Relaxed crystal structures

Li2NiMnO4 (P2/c), relaxed in r2SCAN+U:
{"group": "P2/c", "cell": {"a": 5.028, "b": 5.832, "c": 4.978, "beta": 109.46}, "sites": [["Mn", "2e", 0, 0.1274, 0.25], ["Ni", "2e", 0, 0.6225, 0.25], ["Li", "2f", 0.5, 0.381, 0.25], ["Li", "2f", 0.5, 0.8684, 0.25], ["O", "4g", 0.2328, 0.3557, 0.4787], ["O", "4g", 0.2205, 0.8896, 0.502]]}

Li3NiMnO5 (C2/m), relaxed in r2SCAN+U:
{"group": "C2/m", "cell": {"a": 5.025, "b": 14.011, "c": 5.047, "beta": 111.09}, "sites": [["Li", "2a", 0, 0, 0], ["Ni", "4g", 0, 0.1996, 0], ["Mn", "4g", 0, 0.3995, 0], ["Li", "2d", 0, 0.5, 0.5], ["Li", "4h", 0, 0.0975, 0.5], ["Li", "4h", 0, 0.2998, 0.5], ["O", "4i", 0.2183, 0.5, 0.235], ["O", "8j", 0.2545, 0.1056, 0.2154], ["O", "8j", 0.2292, 0.3008, 0.229]]}

CaCu3Mn4O12 (Im-3), relaxed in r2SCAN+U:
{"group": "Im-3", "cell": {"a": 7.2}, "sites": [["Ca", "2a", 0, 0, 0], ["Cu", "6b", 0, 0.5, 0.5], ["Mn", "8c", 0.25, 0.25, 0.25], ["O", "24g", 0, 0.302, 0.1813]]}

Li3CoMnO5 (C2/m), relaxed in r2SCAN+U:
{"group": "C2/m", "cell": {"a": 4.886, "b": 14.112, "c": 4.975, "beta": 108.9}, "sites": [["Li", "2a", 0, 0, 0], ["Co", "4g", 0, 0.1994, 0], ["Mn", "4g", 0, 0.4004, 0], ["Li", "2d", 0, 0.5, 0.5], ["Li", "4h", 0, 0.0969, 0.5], ["Li", "4h", 0, 0.301, 0.5], ["O", "4i", 0.2192, 0.5, 0.2283], ["O", "8j", 0.2525, 0.1065, 0.2241], ["O", "8j", 0.2415, 0.3012, 0.2188]]}

Li3CuMnO5 (C2/m), relaxed in r2SCAN+U:
{"group": "C2/m", "cell": {"a": 5.25, "b": 13.828, "c": 5.168, "beta": 114.61}, "sites": [["Li", "2a", 0, 0, 0], ["Cu", "4g", 0, 0.1995, 0], ["Mn", "4g", 0, 0.3985, 0], ["Li", "2d", 0, 0.5, 0.5], ["Li", "4h", 0, 0.098, 0.5], ["Li", "4h", 0, 0.2992, 0.5], ["O", "4i", 0.2165, 0.5, 0.2466], ["O", "8j", 0.2585, 0.1052, 0.2018], ["O", "8j", 0.2145, 0.2998, 0.2399]]}

Li2Ni2MnO5 (C2/m), relaxed in r2SCAN+U:
{"group": "C2/m", "cell": {"a": 9.764, "b": 2.895, "c": 7.177, "beta": 121.17}, "sites": [["Mn", "2a", 0, 0, 0], ["Li", "4i", 0.2013, 0, 0.7912], ["Ni", "4i", 0.4015, 0, 0.5934], ["O", "2c", 0, 0, 0.5], ["O", "4i", 0.1855, 0, 0.2877], ["O", "4i", 0.4116, 0, 0.0838]]}

Li10Ni2Mn3O15 (C2/m), relaxed in r2SCAN+U:
{"group": "C2/m", "cell": {"a": 4.887, "b": 42.246, "c": 4.978, "beta": 109.34}, "sites": [["Mn", "4g", 0, 0.0337, 0], ["Ni", "4g", 0, 0.1665, 0], ["Mn", "4g", 0, 0.2331, 0], ["Ni", "4g", 0, 0.366, 0], ["Mn", "4g", 0, 0.4326, 0], ["Li", "4g", 0, 0.101, 0], ["Li", "4g", 0, 0.3005, 0], ["Li", "2b", 0, 0.5, 0], ["Li", "2c", 0, 0, 0.5], ["Li", "4h", 0, 0.2003, 0.5], ["Li", "4h", 0, 0.3999, 0.5], ["Li", "4h", 0, 0.0679, 0.5], ["Li", "4h", 0, 0.1327, 0.5], ["Li", "4h", 0, 0.2676, 0.5], ["Li", "4h", 0, 0.3323, 0.5], ["Li", "4h", 0, 0.4676, 0.5], ["O", "4i", 0.22, 0, 0.2274], ["O", "8j", 0.2188, 0.1995, 0.2263], ["O", "8j", 0.2188, 0.3991, 0.2264], ["O", "8j", 0.2532, 0.0648, 0.2254], ["O", "8j", 0.2538, 0.136, 0.2198], ["O", "8j", 0.2534, 0.2643, 0.2257], ["O", "8j", 0.2538, 0.3356, 0.2198], ["O", "8j", 0.2534, 0.4639, 0.225]]}

Li3NiMnO5 (P2/c), relaxed in r2SCAN+U:
{"group": "P2/c", "cell": {"a": 5.044, "b": 14.023, "c": 5.015, "beta": 110.84}, "sites": [["Mn", "2e", 0, 0.0495, 0.25], ["Li", "2e", 0, 0.8476, 0.25], ["Mn", "2e", 0, 0.2511, 0.25], ["Ni", "2e", 0, 0.6497, 0.25], ["Ni", "2e", 0, 0.4504, 0.25], ["Li", "2f", 0.5, 0.1513, 0.25], ["Li", "2f", 0.5, 0.3499, 0.25], ["Li", "2f", 0.5, 0.5499, 0.25], ["Li", "2f", 0.5, 0.7513, 0.25], ["Li", "2f", 0.5, 0.9456, 0.25], ["O", "4g", 0.2314, 0.1514, 0.4692], ["O", "4g", 0.2307, 0.3505, 0.4774], ["O", "4g", 0.224, 0.549, 0.4735], ["O", "4g", 0.2168, 0.7439, 0.5046], ["O", "4g", 0.2219, 0.9571, 0.5085]]}

Li3NiMnO5 (C2), relaxed in r2SCAN+U:
{"group": "C2", "cell": {"a": 4.939, "b": 14.233, "c": 4.983, "beta": 108.66}, "sites": [["Li", "2a", 0, 0, 0], ["Ni", "2a", 0, 0.1936, 0], ["Ni", "2a", 0, 0.3983, 0], ["Mn", "2a", 0, 0.5939, 0], ["Mn", "2a", 0, 0.7995, 0], ["Li", "2b", 0, 0.096, 0.5], ["Li", "2b", 0, 0.2969, 0.5], ["Li", "2b", 0, 0.5014, 0.5], ["Li", "2b", 0, 0.6861, 0.5], ["Li", "2b", 0, 0.9042, 0.5], ["O", "4c", 0.2624, 0.097, 0.2313], ["O", "4c", 0.247, 0.3057, 0.2199], ["O", "4c", 0.2189, 0.495, 0.2238], ["O", "4c", 0.2202, 0.6973, 0.2266], ["O", "4c", 0.2529, 0.8892, 0.2207]]}
